Relaxed structures from a DFT study of interstitial N at the (101) twin boundary in MnP-type NiSi

They can include metastable forms and reference structures, such as a clean host or a free molecule. Learned potentials proposed many of the starting structures, and made any amorphous part.

A periodic cell (NNi112Si112), relaxed in r2SCAN with the first 40 atoms held:
225
Lattice="6.6893 7.5588 0 -6.6893 7.5588 0 0 0 26.6576" pbc="T T T"
Si -4.18 5.128 0.208
Si 2.509 5.129 0.208
Si -0.836 4.463 0.3
Ni -2.244 6.385 0.345
Ni 0.572 6.385 0.345
Ni 4.445 6.385 0.345
Si -0.836 12.023 0.3
Ni 0.572 13.943 0.345
Ni -2.636 4.137 1.7
Ni 0.964 4.137 1.699
Ni -2.636 11.696 1.7
Ni 0.964 11.696 1.699
Si 0.841 1.821 1.822
Ni -4.182 7.773 1.778
Ni 2.507 7.773 1.778
Si -2.514 9.378 1.822
Si 0.841 9.38 1.822
Si 4.175 9.378 1.822
Ni -0.835 7.816 1.908
Ni 5.854 7.816 1.908
Ni -0.835 4.036 24.75
Ni -0.835 11.595 24.75
Si -2.514 5.599 24.836
Si 0.841 5.6 24.835
Si 4.175 5.599 24.836
Si 0.841 13.159 24.835
Ni 2.507 3.994 24.88
Ni 2.507 11.553 24.88
Ni -5.725 7.917 24.958
Ni -2.636 7.916 24.958
Ni 0.964 7.916 24.958
Ni 4.053 7.916 24.958
Ni -2.244 2.605 26.313
Ni 0.572 2.605 26.313
Ni -2.244 10.165 26.313
Ni 0.572 10.164 26.313
Si -0.836 8.243 26.357
Si 5.853 8.243 26.357
Si -4.18 8.908 26.449
Si 2.509 8.908 26.449
Si -2.507 6.303 2.582
Si 0.833 6.301 2.584
Si 4.183 6.302 2.587
Si 0.83 13.86 2.583
Si -0.838 4.365 3.185
Si -0.837 11.922 3.195
Si 2.509 4.398 3.317
Si 2.508 11.96 3.308
Si -4.178 8.859 3.827
Si 2.506 8.855 3.825
Si -0.835 1.296 3.882
Si -0.842 8.859 3.884
Ni -2.505 2.857 4.017
Ni 0.828 2.863 4.018
Ni -2.506 10.421 4.037
Ni 0.832 10.421 4.019
Ni -4.184 6.605 4.128
Ni -0.836 6.569 4.134
Ni 2.505 6.603 4.136
Ni -0.835 14.126 4.141
Ni -5.835 8.206 5.445
Ni 0.829 8.205 5.445
Ni 4.176 8.195 5.45
Ni -0.84 4.351 5.491
Ni 2.502 4.356 5.546
Ni -2.514 8.214 5.466
Ni -0.826 11.916 5.503
Ni 2.513 11.907 5.533
Si -2.509 5.943 5.664
Si 0.831 5.944 5.691
Si 4.184 5.925 5.678
Si 0.841 13.502 5.691
Si -2.507 2.833 6.277
Si 0.836 2.846 6.287
Si -2.507 10.423 6.314
Si 0.829 10.404 6.287
Si -4.188 8.495 7.038
Si -0.83 8.489 7.034
Si 2.492 8.462 7.003
Si 5.87 8.456 6.998
Si -4.172 5.396 7.614
Si -0.849 5.389 7.6
Si 2.482 5.386 7.67
Si -0.814 12.937 7.655
Ni 4.181 6.948 7.766
Ni -5.829 6.955 7.819
Ni -2.51 6.998 7.763
Ni 0.805 6.955 7.819
Ni -0.839 3.119 7.859
Ni 2.488 3.127 7.885
Ni -0.819 10.682 7.881
Ni 2.509 10.68 7.864
Ni -2.506 4.785 9.134
Ni 0.758 4.757 9.206
Ni 2.466 8.395 9.245
Ni 5.897 8.395 9.245
Ni -2.507 12.277 9.19
Ni 0.911 12.315 9.206
Ni -4.208 8.493 9.313
Ni -0.812 8.492 9.313
Si 4.181 10.007 9.311
Si 0.782 2.466 9.471
Si -2.509 10.036 9.507
Si 0.888 10.023 9.47
Si 4.182 6.908 9.988
Si -2.509 6.951 10.01
Si -5.821 6.941 10.143
Si 0.802 6.942 10.143
Si 2.46 4.979 10.722
Si -0.788 12.538 10.723
Si -4.086 5.041 10.834
Si -0.932 5.042 10.834
N 4.18 10.004 11.096
Ni 0.736 3.512 11.431
Ni 0.934 11.069 11.431
Si -0.891 1.848 11.502
Si 2.562 9.406 11.502
Si -4.199 9.567 11.505
Si -0.821 9.566 11.504
Ni 2.64 7.136 11.612
Ni 5.72 7.137 11.614
Ni -4.039 7.246 11.645
Ni -0.979 7.246 11.646
Ni -2.509 11.151 11.552
Ni -2.51 3.948 12.314
Ni 2.227 4.959 12.977
Si -5.869 6.936 13.013
Si 0.851 6.935 13.012
Ni -0.556 12.517 12.978
Ni -0.43 5.049 13.073
Si 4.18 6.149 13.115
Si -2.51 6.163 13.128
Ni 2.1 12.608 13.072
Si -2.509 9.997 13.523
Si 0.85 3.14 13.649
Ni -0.521 1.201 13.661
Ni -4.461 8.776 13.673
Ni -0.556 8.776 13.672
Ni 2.192 8.759 13.662
Si 0.822 10.698 13.65
Si 4.18 9.732 13.943
Ni 2.663 3.449 15.033
Ni -0.992 11.008 15.031
Ni -0.925 3.467 15.058
Ni -2.509 7.356 15.098
Ni 4.18 7.402 15.089
Ni 2.597 11.025 15.06
Si -4.189 5.786 15.209
Si -0.832 5.785 15.209
Si 2.523 5.764 15.151
Ni -5.872 7.336 15.242
Ni 0.852 7.336 15.242
Si -0.854 13.322 15.153
Si -0.824 1.288 15.932
Si -4.179 8.834 15.915
Si -0.838 8.835 15.914
Si 2.496 8.846 15.933
Si 0.859 3.218 16.535
Si 0.812 10.778 16.536
Si -2.508 3.187 16.648
Si -2.508 10.735 16.662
Si -2.508 6.285 17.175
Si 0.837 6.287 17.223
Si 4.181 6.297 17.162
Si 0.834 13.845 17.223
Ni -0.832 4.721 17.368
Ni 2.51 4.727 17.361
Ni -0.838 12.285 17.362
Ni 2.505 12.28 17.368
Ni 0.841 1.014 17.481
Ni -2.507 8.53 17.47
Ni 4.182 8.537 17.477
Ni 0.829 8.573 17.481
Ni 0.835 3.217 18.84
Ni -4.177 6.931 18.796
Ni -0.842 6.928 18.801
Ni 2.51 6.93 18.792
Ni 5.849 6.927 18.797
Ni 0.832 10.776 18.841
Ni -2.509 3.218 18.879
Ni -2.509 10.78 18.884
Si -0.836 1.628 19.033
Si -4.181 9.195 19.016
Si -0.839 9.187 19.03
Si 2.505 9.195 19.019
Si -4.184 4.727 19.634
Si -0.833 4.721 19.639
Si 2.505 4.73 19.63
Si -0.833 12.283 19.635
Si -2.507 6.644 20.37
Si 0.832 6.65 20.366
Si 4.182 6.647 20.366
Si -5.856 6.65 20.366
Si 0.836 2.185 20.971
Si -2.507 9.736 20.984
Si 0.835 9.743 20.971
Si 4.182 9.735 20.982
Ni -4.181 8.155 21.119
Ni 2.507 8.154 21.118
Ni -2.514 4.441 21.207
Ni 0.844 4.444 21.202
Ni -0.835 8.156 21.16
Ni 5.856 8.155 21.159
Ni -2.515 12.001 21.204
Ni 0.839 12.003 21.202
Ni -0.836 2.8 22.521
Ni 2.506 2.834 22.527
Ni -0.837 10.358 22.521
Ni 2.506 10.394 22.527
Ni -2.505 6.649 22.635
Ni 4.184 6.649 22.633
Ni -5.86 6.65 22.635
Ni 0.831 6.65 22.635
Si -4.183 5.087 22.832
Si -0.836 5.086 22.777
Si 2.508 5.086 22.833
Si -0.838 12.644 22.777
Si -4.182 8.185 23.345
Si 2.508 8.186 23.345
Si -0.837 8.149 23.467
Si 5.853 8.15 23.466
Si 0.831 2.524 24.074
Si -2.506 10.084 24.076
Si 0.833 10.083 24.074
Si 4.183 10.084 24.075

A periodic cell (NNi112Si112), relaxed in r2SCAN with the first 40 atoms held:
225
Lattice="6.6893 7.5588 0 -6.6893 7.5588 0 0 0 26.6576" pbc="T T T"
Si -4.18 5.128 0.208
Si 2.509 5.129 0.208
Si -0.836 4.463 0.3
Ni -2.244 6.385 0.345
Ni 0.572 6.385 0.345
Ni 4.445 6.385 0.345
Si -0.836 12.023 0.3
Ni 0.572 13.943 0.345
Ni -2.636 4.137 1.7
Ni 0.964 4.137 1.699
Ni -2.636 11.696 1.7
Ni 0.964 11.696 1.699
Si 0.841 1.821 1.822
Ni -4.182 7.773 1.778
Ni 2.507 7.773 1.778
Si -2.514 9.378 1.822
Si 0.841 9.38 1.822
Si 4.175 9.378 1.822
Ni -0.835 7.816 1.908
Ni 5.854 7.816 1.908
Ni -0.835 4.036 24.75
Ni -0.835 11.595 24.75
Si -2.514 5.599 24.836
Si 0.841 5.6 24.835
Si 4.175 5.599 24.836
Si 0.841 13.159 24.835
Ni 2.507 3.994 24.88
Ni 2.507 11.553 24.88
Ni -5.725 7.917 24.958
Ni -2.636 7.916 24.958
Ni 0.964 7.916 24.958
Ni 4.053 7.916 24.958
Ni -2.244 2.605 26.313
Ni 0.572 2.605 26.313
Ni -2.244 10.165 26.313
Ni 0.572 10.164 26.313
Si -0.836 8.243 26.357
Si 5.853 8.243 26.357
Si -4.18 8.908 26.449
Si 2.509 8.908 26.449
Si -2.504 6.3 2.582
Si 0.832 6.299 2.581
Si 4.183 6.301 2.583
Si 0.835 13.859 2.583
Si -0.834 4.362 3.187
Si -0.835 11.921 3.187
Si 2.509 4.399 3.308
Si 2.509 11.956 3.31
Si -4.172 8.852 3.822
Si 2.504 8.854 3.822
Si -0.831 1.295 3.88
Si -0.835 8.854 3.881
Ni -2.503 2.856 4.012
Ni 0.838 2.856 4.012
Ni -2.502 10.416 4.024
Ni 0.831 10.416 4.022
Ni -4.174 6.598 4.129
Ni -0.833 6.563 4.136
Ni 2.504 6.6 4.127
Ni -0.833 14.123 4.133
Ni -5.826 8.189 5.434
Ni 0.839 8.198 5.448
Ni 4.169 8.188 5.428
Ni 2.509 4.341 5.531
Ni -0.827 4.352 5.489
Ni -2.503 8.195 5.451
Ni -0.831 11.904 5.492
Ni 2.519 11.902 5.534
Si -2.498 5.929 5.677
Si 0.841 5.936 5.686
Si 4.184 5.922 5.664
Si 0.841 13.484 5.673
Si -2.501 2.829 6.272
Si 0.844 2.831 6.275
Si -2.495 10.396 6.291
Si 0.833 10.398 6.29
Si -4.174 8.464 7.018
Si -0.826 8.463 7.027
Si 2.511 8.466 7.009
Si 5.862 8.451 6.956
Si -4.167 5.375 7.635
Si -0.824 5.373 7.629
Si 2.505 5.371 7.632
Si -0.833 12.917 7.636
Ni -0.83 3.109 7.817
Ni -5.848 6.941 7.786
Ni 4.18 6.944 7.764
Ni -2.5 6.962 7.785
Ni 0.847 6.959 7.812
Ni 2.518 10.666 7.846
Ni 2.517 3.105 7.855
Ni -0.831 10.662 7.868
Ni -2.488 4.715 9.182
Ni 0.84 4.737 9.198
Ni 4.158 4.699 9.175
Ni 5.873 8.398 9.195
Ni 0.871 12.278 9.172
Ni -4.185 8.444 9.283
Ni 2.517 8.445 9.273
Ni -0.817 8.46 9.299
Si 0.839 2.449 9.393
Si 4.201 9.997 9.395
Si -2.512 10.001 9.48
Si 0.859 10.012 9.468
Si -2.506 6.932 10.028
Si 4.189 6.891 10.002
Si -5.835 6.906 10.066
Si 0.868 6.971 10.107
Si -0.826 5.08 10.734
Si -0.823 12.532 10.711
Si -4.137 4.994 10.752
Si 2.478 5.012 10.758
Si -0.821 1.803 11.287
Ni 0.727 3.465 11.435
Ni -2.395 3.486 11.466
Si -4.215 9.504 11.518
Si -0.843 9.54 11.512
Si 2.586 9.497 11.48
Ni -2.546 11.105 11.476
Ni 0.881 11.081 11.452
Ni 5.832 7.119 11.557
Ni -4.125 7.192 11.599
Ni -0.89 7.226 11.603
Ni 2.621 7.217 11.633
Ni 4.4 8.748 12.929
Ni 2.319 4.933 12.982
Ni -4.229 4.963 12.999
Ni -0.745 5.025 12.992
Ni -0.709 12.492 12.971
Si 4.18 6.364 13.133
Si -5.829 6.776 13.094
Si 0.837 6.842 13.099
Si -2.509 6.704 13.153
Si 0.741 2.858 13.553
Si -2.533 10.306 13.556
Si -2.392 3.397 13.696
Ni -4.27 8.701 13.683
Ni -0.667 8.76 13.696
Ni 2.077 8.793 13.663
Si 0.803 10.72 13.651
N -0.847 2.101 14.145
Ni 2.423 3.417 15.039
Ni -0.95 11.061 15.067
Ni 2.551 11.069 15.094
Si -0.874 13.407 15.113
Ni -0.746 3.756 15.208
Si 2.412 5.699 15.167
Si -4.136 5.773 15.193
Si -0.815 5.947 15.172
Ni 3.983 7.344 15.162
Ni -2.529 7.423 15.243
Ni -5.784 7.3 15.257
Ni 0.883 7.393 15.298
Si -0.861 1.088 15.593
Si -4.243 8.855 15.947
Si -0.835 8.898 15.944
Si 2.509 8.947 15.909
Si -2.465 3.279 16.618
Si -2.582 10.766 16.606
Si 0.804 10.831 16.576
Si 0.841 3.23 16.682
Si -2.513 6.312 17.234
Si 4.141 6.315 17.179
Si 0.822 13.825 17.236
Si 0.846 6.33 17.272
Ni -0.892 12.309 17.347
Ni 0.712 1.02 17.431
Ni -4.171 4.732 17.405
Ni 2.498 4.729 17.414
Ni -0.826 4.776 17.45
Ni 4.276 8.612 17.368
Ni -2.528 8.581 17.493
Ni 0.843 8.62 17.496
Ni -4.201 6.935 18.812
Ni -0.846 6.947 18.831
Ni 5.83 6.934 18.785
Ni 2.528 6.962 18.811
Ni -2.502 3.233 18.871
Ni 0.83 3.228 18.907
Ni -2.54 10.779 18.871
Ni 0.825 10.793 18.86
Si -4.225 9.186 19.002
Si -0.85 9.209 19.032
Si 2.537 9.22 18.986
Si -0.852 1.642 19.05
Si -0.855 12.287 19.62
Si -4.184 4.727 19.654
Si -0.843 4.74 19.689
Si 2.505 4.745 19.665
Si -5.879 6.655 20.367
Si -2.521 6.657 20.388
Si 0.839 6.666 20.381
Si 4.187 6.654 20.379
Si 0.83 2.187 20.995
Si -2.518 9.74 20.978
Si 0.832 9.748 20.97
Si 4.18 9.757 20.975
Ni -4.194 8.157 21.125
Ni 2.512 8.172 21.115
Ni -2.525 4.456 21.234
Ni 0.843 4.457 21.231
Ni -0.838 8.165 21.165
Ni 5.845 8.163 21.168
Ni -2.512 12.005 21.212
Ni 0.824 12.009 21.201
Ni -0.844 2.807 22.53
Ni 2.507 2.838 22.532
Ni -0.841 10.358 22.521
Ni 2.502 10.398 22.525
Ni -5.871 6.654 22.635
Ni 0.834 6.659 22.646
Ni 4.186 6.655 22.642
Ni -2.513 6.658 22.651
Si -4.194 5.093 22.837
Si -0.84 5.098 22.786
Si 2.511 5.091 22.84
Si -0.841 12.644 22.781
Si -4.186 8.19 23.348
Si 2.509 8.193 23.344
Si -0.837 8.154 23.469
Si 5.85 8.156 23.473
Si 0.83 2.526 24.077
Si -2.507 10.085 24.077
Si 0.83 10.084 24.075
Si 4.178 10.086 24.078

A periodic cell (NNi112Si112), relaxed in r2SCAN with the first 40 atoms held:
225
Lattice="6.6893 7.5588 0 -6.6893 7.5588 0 0 0 26.6576" pbc="T T T"
Si -4.18 5.128 0.208
Si 2.509 5.129 0.208
Si -0.836 4.463 0.3
Ni -2.244 6.385 0.345
Ni 0.572 6.385 0.345
Ni 4.445 6.385 0.345
Si -0.836 12.023 0.3
Ni 0.572 13.943 0.345
Ni -2.636 4.137 1.7
Ni 0.964 4.137 1.699
Ni -2.636 11.696 1.7
Ni 0.964 11.696 1.699
Si 0.841 1.821 1.822
Ni -4.182 7.773 1.778
Ni 2.507 7.773 1.778
Si -2.514 9.378 1.822
Si 0.841 9.38 1.822
Si 4.175 9.378 1.822
Ni -0.835 7.816 1.908
Ni 5.854 7.816 1.908
Ni -0.835 4.036 24.75
Ni -0.835 11.595 24.75
Si -2.514 5.599 24.836
Si 0.841 5.6 24.835
Si 4.175 5.599 24.836
Si 0.841 13.159 24.835
Ni 2.507 3.994 24.88
Ni 2.507 11.553 24.88
Ni -5.725 7.917 24.958
Ni -2.636 7.916 24.958
Ni 0.964 7.916 24.958
Ni 4.053 7.916 24.958
Ni -2.244 2.605 26.313
Ni 0.572 2.605 26.313
Ni -2.244 10.165 26.313
Ni 0.572 10.164 26.313
Si -0.836 8.243 26.357
Si 5.853 8.243 26.357
Si -4.18 8.908 26.449
Si 2.509 8.908 26.449
Si -2.507 6.305 2.583
Si 0.831 6.303 2.582
Si 4.182 6.304 2.579
Si 0.833 13.861 2.582
Si -0.836 4.371 3.19
Si -0.837 11.928 3.185
Si 2.509 4.405 3.308
Si 2.507 11.966 3.312
Si -4.182 8.864 3.824
Si 2.507 8.866 3.821
Si -0.838 1.307 3.877
Si -0.837 8.864 3.881
Ni -2.505 2.872 4.018
Ni 0.83 2.87 4.019
Ni -2.505 10.425 4.02
Ni 0.83 10.428 4.018
Ni -4.183 6.613 4.13
Ni -0.836 6.576 4.135
Ni 2.507 6.612 4.126
Ni -0.838 14.134 4.132
Ni -5.851 8.22 5.447
Ni -2.514 8.217 5.449
Ni 0.846 8.22 5.447
Ni 4.175 8.219 5.441
Ni -0.835 4.377 5.498
Ni 2.51 4.367 5.531
Ni -0.836 11.927 5.489
Ni 2.509 11.935 5.539
Si -2.507 5.958 5.681
Si 0.84 5.957 5.679
Si 4.182 5.951 5.665
Si 0.832 13.516 5.678
Si -2.507 2.867 6.282
Si 0.834 2.867 6.286
Si -2.507 10.414 6.287
Si 0.831 10.425 6.285
Si -4.189 8.494 7.02
Si -0.829 8.488 7.015
Si 2.511 8.509 7.011
Si 5.85 8.504 7.006
Si -4.186 5.425 7.641
Si -0.834 5.417 7.629
Si 2.514 5.398 7.633
Si -0.846 12.949 7.617
Ni -0.843 3.152 7.847
Ni -5.878 6.991 7.796
Ni -2.509 7.002 7.797
Ni 0.854 6.99 7.797
Ni 4.18 6.988 7.763
Ni 2.51 3.137 7.855
Ni -0.839 10.693 7.85
Ni 2.512 10.714 7.852
Ni -2.508 4.789 9.184
Ni 0.843 4.78 9.166
Ni -2.506 12.281 9.183
Ni 0.827 12.34 9.166
Ni -4.216 8.49 9.284
Ni -0.799 8.489 9.284
Ni 2.532 8.497 9.274
Ni 5.829 8.496 9.274
Si 0.806 2.506 9.432
Si 0.863 10.065 9.433
Si -2.508 10.021 9.456
Si 4.181 10.086 9.461
Si 4.181 6.928 9.989
Si -5.938 6.974 10.081
Si -2.509 7.012 10.057
Si 0.919 6.973 10.081
Si 2.513 5.024 10.743
Si -4.185 5.097 10.717
Si -0.833 5.098 10.717
Si -0.84 12.584 10.745
Ni 0.765 3.578 11.418
Si -4.257 9.571 11.428
Si -0.764 9.569 11.426
Ni 0.903 11.137 11.419
Si -0.877 1.971 11.492
Ni -2.51 3.608 11.487
Si 2.545 9.531 11.493
Ni -2.509 11.075 11.516
Ni -4.219 7.246 11.55
Ni -0.799 7.245 11.551
Ni 2.668 7.214 11.625
Ni 5.693 7.214 11.626
Ni 2.275 4.951 12.982
Ni -4.357 5.068 12.987
Ni -0.662 5.066 12.987
Si -2.509 6.558 13.042
Ni -0.603 12.511 12.983
Si 4.18 6.264 13.146
Si -5.906 6.872 13.059
Si 0.888 6.87 13.058
Si -2.51 10.063 13.512
Si 4.179 10.143 13.505
Si 0.789 3.161 13.623
Ni -4.568 8.79 13.621
Ni -0.449 8.79 13.62
Si 0.883 10.721 13.624
Ni -0.618 1.203 13.672
N -2.508 8.247 13.663
Ni 2.288 8.762 13.672
Ni 2.618 3.404 15.032
Ni -0.974 3.455 15.041
Ni -0.947 10.964 15.029
Ni 2.645 11.014 15.043
Ni 4.18 7.346 15.14
Si -4.176 5.742 15.201
Si -0.845 5.741 15.203
Si 2.513 5.731 15.157
Si -0.843 13.289 15.158
Ni -5.872 7.315 15.257
Ni -2.509 7.315 15.311
Ni 0.852 7.314 15.257
Si -0.849 1.281 15.914
Si -4.241 8.828 15.949
Si -0.777 8.829 15.948
Si 2.521 8.84 15.914
Si 0.821 3.205 16.543
Si 0.849 10.764 16.542
Si -2.508 10.687 16.629
Si -2.508 3.179 16.673
Si 0.849 6.252 17.228
Si 4.181 6.262 17.172
Si 0.821 13.812 17.228
Si -2.508 6.229 17.259
Ni -0.814 4.685 17.399
Ni 2.519 4.683 17.355
Ni -0.846 12.241 17.355
Ni 2.486 12.245 17.399
Ni 0.793 0.986 17.491
Ni -2.507 8.528 17.495
Ni 0.876 8.544 17.49
Ni 4.183 8.519 17.474
Ni 0.834 3.192 18.849
Ni -4.194 6.903 18.812
Ni -0.825 6.9 18.817
Ni 2.526 6.906 18.795
Ni 5.834 6.903 18.799
Ni 0.833 10.751 18.848
Ni -2.509 3.2 18.897
Ni -2.509 10.744 18.869
Si -0.846 1.608 19.048
Si -4.193 9.168 19.013
Si -0.827 9.16 19.026
Si 2.516 9.175 19.034
Si 2.515 4.7 19.627
Si -0.843 12.253 19.631
Si -0.823 4.695 19.662
Si 2.494 12.26 19.657
Si -2.507 6.629 20.371
Si 0.848 6.628 20.37
Si 4.183 6.625 20.378
Si 0.817 14.188 20.371
Si 0.838 2.168 20.976
Si -2.507 9.715 20.977
Si 0.833 9.727 20.975
Si 4.182 9.72 20.996
Ni -4.183 8.135 21.12
Ni 2.507 8.139 21.128
Ni -2.515 4.43 21.214
Ni 0.857 4.429 21.213
Ni -0.832 8.136 21.161
Ni 5.855 8.141 21.172
Ni -2.514 11.979 21.209
Ni 0.827 11.987 21.213
Ni -0.834 2.793 22.526
Ni -0.84 10.347 22.522
Ni -4.179 10.383 22.528
Ni 2.503 10.388 22.53
Ni -5.864 6.643 22.639
Ni -2.505 6.64 22.637
Ni 0.836 6.643 22.638
Ni 4.184 6.644 22.64
Si -4.186 5.082 22.833
Si -0.832 5.081 22.776
Si 2.512 5.077 22.834
Si -0.842 12.637 22.779
Si -4.182 8.179 23.346
Si 2.507 8.184 23.351
Si -0.836 8.144 23.468
Si 5.853 8.148 23.474
Si 0.835 2.522 24.075
Si -2.506 10.08 24.076
Si 0.829 10.081 24.075
Si 4.182 10.084 24.076

A periodic cell (NNi112Si112), relaxed in r2SCAN with the first 40 atoms held:
225
Lattice="6.6893 7.5588 0 -6.6893 7.5588 0 0 0 26.6576" pbc="T T T"
Si -4.18 5.128 0.208
Si 2.509 5.129 0.208
Si -0.836 4.463 0.3
Ni -2.244 6.385 0.345
Ni 0.572 6.385 0.345
Ni 4.445 6.385 0.345
Si -0.836 12.023 0.3
Ni 0.572 13.943 0.345
Ni -2.636 4.137 1.7
Ni 0.964 4.137 1.699
Ni -2.636 11.696 1.7
Ni 0.964 11.696 1.699
Si 0.841 1.821 1.822
Ni -4.182 7.773 1.778
Ni 2.507 7.773 1.778
Si -2.514 9.378 1.822
Si 0.841 9.38 1.822
Si 4.175 9.378 1.822
Ni -0.835 7.816 1.908
Ni 5.854 7.816 1.908
Ni -0.835 4.036 24.75
Ni -0.835 11.595 24.75
Si -2.514 5.599 24.836
Si 0.841 5.6 24.835
Si 4.175 5.599 24.836
Si 0.841 13.159 24.835
Ni 2.507 3.994 24.88
Ni 2.507 11.553 24.88
Ni -5.725 7.917 24.958
Ni -2.636 7.916 24.958
Ni 0.964 7.916 24.958
Ni 4.053 7.916 24.958
Ni -2.244 2.605 26.313
Ni 0.572 2.605 26.313
Ni -2.244 10.165 26.313
Ni 0.572 10.164 26.313
Si -0.836 8.243 26.357
Si 5.853 8.243 26.357
Si -4.18 8.908 26.449
Si 2.509 8.908 26.449
Si -2.505 6.307 2.58
Si 0.836 6.306 2.581
Si 4.185 6.306 2.583
Si 0.832 13.864 2.581
Si -0.835 4.377 3.184
Si -0.836 11.934 3.188
Si 2.507 4.414 3.313
Si 2.514 11.97 3.31
Si -4.185 8.872 3.816
Si 2.52 8.872 3.822
Si -0.833 1.307 3.876
Si -0.834 8.878 3.872
Ni -2.494 2.874 4.022
Ni 0.829 2.876 4.015
Ni -2.508 10.438 4.011
Ni 0.838 10.439 4.007
Ni -4.181 6.617 4.126
Ni -0.832 6.586 4.128
Ni 2.512 6.62 4.133
Ni -0.833 14.138 4.136
Ni -5.848 8.227 5.446
Ni -2.516 8.238 5.426
Ni 0.852 8.237 5.424
Ni -0.826 4.384 5.49
Ni 2.507 4.394 5.543
Ni 4.194 8.231 5.457
Ni -0.832 11.946 5.493
Ni 2.522 11.938 5.533
Si -2.502 5.968 5.661
Si 0.837 5.979 5.682
Si 4.187 5.97 5.687
Si 0.846 13.521 5.681
Si -2.483 2.877 6.291
Si 0.828 2.876 6.277
Si -2.512 10.447 6.277
Si 0.848 10.438 6.27
Si -0.817 0.949 7.038
Si -4.176 8.526 6.993
Si -0.83 8.522 6.968
Si 2.512 8.509 7.002
Si -0.822 5.423 7.606
Si -0.824 12.991 7.626
Si -4.138 5.409 7.657
Si 2.477 5.443 7.672
Ni -2.503 7.009 7.749
Ni 2.485 3.184 7.846
Ni -5.823 7.003 7.787
Ni 0.826 7.014 7.787
Ni 4.188 7.016 7.797
Ni -0.828 10.729 7.826
Ni 2.527 10.716 7.845
Ni -0.812 3.156 7.873
Ni -2.379 4.802 9.227
Ni 4.174 4.845 9.161
Ni -4.167 8.511 9.243
Ni -0.844 8.558 9.208
Ni 0.857 12.364 9.165
Ni -0.781 0.974 9.311
Ni 0.74 4.836 9.29
Ni 2.498 8.514 9.252
Si 4.195 10.047 9.42
Si -2.518 10.113 9.384
Si 0.84 10.095 9.423
Si 0.877 2.537 9.479
Si -2.511 7.01 9.973
Si 0.791 7.062 10.041
Si -5.778 6.99 10.053
Si 4.21 7.054 10.081
Si -4.117 5.078 10.708
Si 2.508 5.171 10.75
Si -0.837 12.681 10.713
Si -0.81 4.865 11.069
Ni -2.58 3.522 11.399
Ni -2.557 11.176 11.358
Ni 0.855 11.205 11.412
Si -0.801 2.072 11.545
Ni 1.035 3.566 11.495
Ni -0.932 7.54 11.45
Si -4.084 9.481 11.489
Si 2.46 9.556 11.465
Si -0.858 9.731 11.486
Ni -4.09 7.199 11.617
Ni 2.465 7.292 11.566
Ni 5.963 7.285 11.589
N -0.823 5.883 12.513
Ni -4.094 4.925 12.974
Ni 2.943 5.016 12.996
Si 4.215 6.944 13.007
Si 0.716 7.18 12.961
Ni -0.999 12.544 12.961
Si -2.413 6.636 13.106
Si 0.863 14.098 13.1
Si 0.838 2.59 13.524
Si 0.837 10.495 13.506
Si -2.533 2.991 13.561
Si -2.51 10.623 13.557
Ni -0.956 1.153 13.687
Ni 0.617 4.97 13.728
Ni -3.993 8.714 13.676
Ni 2.551 8.745 13.66
Ni -0.923 8.81 13.666
Ni 2.396 3.441 15.024
Ni -0.816 3.341 15.099
Si -4.148 5.726 15.14
Ni -0.785 11.009 15.054
Ni 2.456 10.974 15.058
Si -0.832 13.323 15.145
Si 2.429 5.722 15.178
Ni -2.399 7.246 15.223
Ni -5.815 7.327 15.183
Ni 0.721 7.268 15.191
Ni 4.134 7.306 15.205
Si -0.851 5.583 15.371
Si -0.848 1.196 15.947
Si -4.149 8.793 15.9
Si 2.465 8.777 15.906
Si -0.846 8.864 15.924
Si -2.525 3.128 16.593
Si 0.833 10.715 16.628
Si -2.542 10.753 16.551
Si 0.828 3.113 16.655
Si 4.158 6.236 17.189
Si 0.84 13.783 17.177
Si -2.512 6.23 17.265
Si 0.816 6.221 17.263
Ni 2.501 4.668 17.385
Ni -0.856 12.242 17.358
Ni 2.513 12.225 17.375
Ni -0.854 4.62 17.463
Ni -5.829 8.48 17.483
Ni -2.51 8.518 17.46
Ni 0.816 8.497 17.476
Ni 4.148 8.5 17.486
Ni -4.191 6.885 18.802
Ni -0.845 6.89 18.84
Ni 2.497 6.89 18.812
Ni 5.847 6.884 18.789
Ni -2.523 10.74 18.846
Ni -2.516 3.164 18.871
Ni 0.835 3.166 18.893
Ni 0.823 10.743 18.872
Si -0.841 1.58 19.022
Si -4.18 9.15 19.027
Si -0.852 9.154 19.029
Si 2.492 9.157 19.023
Si 2.506 4.689 19.65
Si -0.846 12.244 19.63
Si 2.502 12.244 19.639
Si -0.844 4.672 19.701
Si -2.518 6.612 20.383
Si 0.828 6.61 20.385
Si 4.184 6.621 20.367
Si 0.822 14.177 20.367
Si 0.834 2.144 20.994
Si -2.512 9.717 20.974
Si 0.828 9.711 20.98
Si 4.178 9.706 20.984
Ni -4.181 8.122 21.127
Ni 2.5 8.124 21.124
Ni -2.535 4.411 21.224
Ni 0.849 4.411 21.23
Ni -0.843 8.133 21.169
Ni 5.85 8.125 21.166
Ni -2.51 11.979 21.21
Ni 0.831 11.976 21.207
Ni -0.841 2.786 22.525
Ni -0.841 10.343 22.522
Ni -4.178 10.381 22.531
Ni 2.501 10.378 22.528
Ni -5.862 6.637 22.634
Ni -2.512 6.635 22.645
Ni 0.829 6.637 22.645
Ni 4.184 6.637 22.636
Si -4.192 5.073 22.835
Si -0.842 5.076 22.779
Si 2.512 5.076 22.836
Si -0.838 12.634 22.777
Si -4.182 8.179 23.349
Si 2.507 8.177 23.348
Si -0.839 8.141 23.471
Si 5.851 8.142 23.47
Si 0.832 2.521 24.074
Si -2.507 10.08 24.077
Si 0.83 10.078 24.076
Si 4.18 10.081 24.075
